Relaxed structures from a DFT study of the reaction SiH2* → Si* + H2(g) (elimination from an adsorbed fragment; the group's H leaves with one of its own H atoms) bridging the two atoms of one dimer (Ge and Ge) on otherwise clean Si(001)-2×1, with its top layer of Ge

They can include metastable forms and reference structures, such as a clean host or a free molecule. Learned potentials proposed many of the starting structures, and made any amorphous part.

A slab (Ge16H32Si97), relaxed in r2SCAN+rVV10 with the first 64 atoms held:
145
Lattice="15.3748 0 0 0 15.3748 0 0 0 25" pbc="T T F"
H 1.922 0.789 6
H 5.766 0.789 6
H 9.609 0.789 6
H 13.453 0.789 6
H 1.922 3.055 6
H 5.766 3.055 6
H 9.609 3.055 6
H 13.453 3.055 6
H 1.922 4.633 6
H 5.766 4.633 6
H 9.609 4.633 6
H 13.453 4.633 6
H 1.922 6.899 6
H 5.766 6.899 6
H 9.609 6.899 6
H 13.453 6.899 6
H 1.922 8.476 6
H 5.766 8.476 6
H 9.609 8.476 6
H 13.453 8.476 6
H 1.922 10.742 6
H 5.766 10.742 6
H 9.609 10.742 6
H 13.453 10.742 6
H 1.922 12.32 6
H 5.766 12.32 6
H 9.609 12.32 6
H 13.453 12.32 6
H 1.922 14.586 6
H 5.766 14.586 6
H 9.609 14.586 6
H 13.453 14.586 6
Si 1.922 1.922 6.968
Si 5.766 1.922 6.968
Si 9.609 1.922 6.968
Si 13.453 1.922 6.968
Si 1.922 5.766 6.968
Si 5.766 5.766 6.968
Si 9.609 5.766 6.968
Si 13.453 5.766 6.968
Si 1.922 9.609 6.968
Si 5.766 9.609 6.968
Si 9.609 9.609 6.968
Si 13.453 9.609 6.968
Si 1.922 13.453 6.968
Si 5.766 13.453 6.968
Si 9.609 13.453 6.968
Si 13.453 13.453 6.968
Si 0 1.922 8.327
Si 3.844 1.922 8.327
Si 7.687 1.922 8.327
Si 11.531 1.922 8.327
Si 0 5.766 8.327
Si 3.844 5.766 8.327
Si 7.687 5.766 8.327
Si 11.531 5.766 8.327
Si 0 9.609 8.327
Si 3.844 9.609 8.327
Si 7.687 9.609 8.327
Si 11.531 9.609 8.327
Si 0 13.453 8.327
Si 3.844 13.453 8.327
Si 7.687 13.453 8.327
Si 11.531 13.453 8.327
Si 3.866 -0.001 9.689
Si 7.644 -0.001 9.692
Si 11.542 -0.001 9.689
Si 15.331 0.003 9.679
Si 3.891 3.843 9.683
Si 7.672 3.842 9.678
Si 11.585 3.843 9.681
Si 15.356 3.847 9.688
Si 3.854 7.685 9.684
Si 7.646 7.686 9.687
Si 11.55 7.688 9.681
Si 15.32 7.686 9.686
Si 3.884 11.536 9.675
Si 7.674 11.533 9.681
Si 11.573 11.529 9.688
Si 15.359 11.533 9.679
Si 9.63 3.839 10.948
Si 1.904 0.002 10.963
Si 1.943 3.847 10.965
Si 1.896 7.687 10.965
Si 9.598 7.685 10.967
Si 1.94 11.535 10.961
Si 9.621 11.515 10.975
Si 9.587 15.361 10.987
Si 13.438 0.012 11.107
Si 5.79 3.836 11.114
Si 13.471 3.857 11.131
Si 5.744 7.683 11.112
Si 13.426 7.691 11.126
Si 13.477 11.539 11.109
Si 5.778 11.552 11.095
Si 5.752 15.371 11.132
Si 1.927 1.924 12.299
Si 9.625 1.926 12.305
Si 1.915 5.767 12.305
Si 9.644 5.759 12.282
Si 1.909 9.613 12.296
Si 9.628 9.593 12.312
Si 9.621 13.428 12.326
Si 1.93 13.455 12.299
Si 5.774 1.922 12.524
Si 13.459 1.927 12.513
Si 5.753 5.758 12.509
Si 13.426 5.775 12.542
Si 5.717 9.63 12.465
Si 13.446 9.624 12.506
Si 5.781 13.445 12.531
Si 13.471 13.47 12.492
Si 7.784 5.76 13.741
Si 7.704 9.549 13.717
Si 0.079 1.797 13.79
Si 7.775 1.773 13.8
Si 3.774 2.051 13.794
Si 11.474 2.058 13.802
Si 3.765 5.632 13.799
Si 11.408 5.656 13.822
Si 0.063 5.899 13.798
Si 0.062 9.486 13.787
Si 3.754 9.745 13.785
Si 11.454 9.716 13.785
Si 3.777 13.32 13.795
Si 11.499 13.333 13.781
Si 7.779 13.529 13.83
Si 0.079 13.589 13.785
Ge 0.93 3.849 14.606
Ge 2.907 7.689 14.599
Ge 0.927 11.535 14.598
Ge 2.913 15.372 14.6
Ge 10.623 15.372 14.588
Ge 8.695 3.778 14.653
Ge 8.68 11.489 14.676
Ge 11.002 7.699 15.021
Ge 8.135 7.681 15.122
Ge 0.53 0.003 15.403
Ge 3.314 3.84 15.412
Ge 11.074 3.845 15.443
Ge 0.524 7.696 15.403
Ge 3.311 11.53 15.409
Ge 11.09 11.527 15.412
Ge 8.248 15.352 15.397
Si 9.639 8.829 16.542
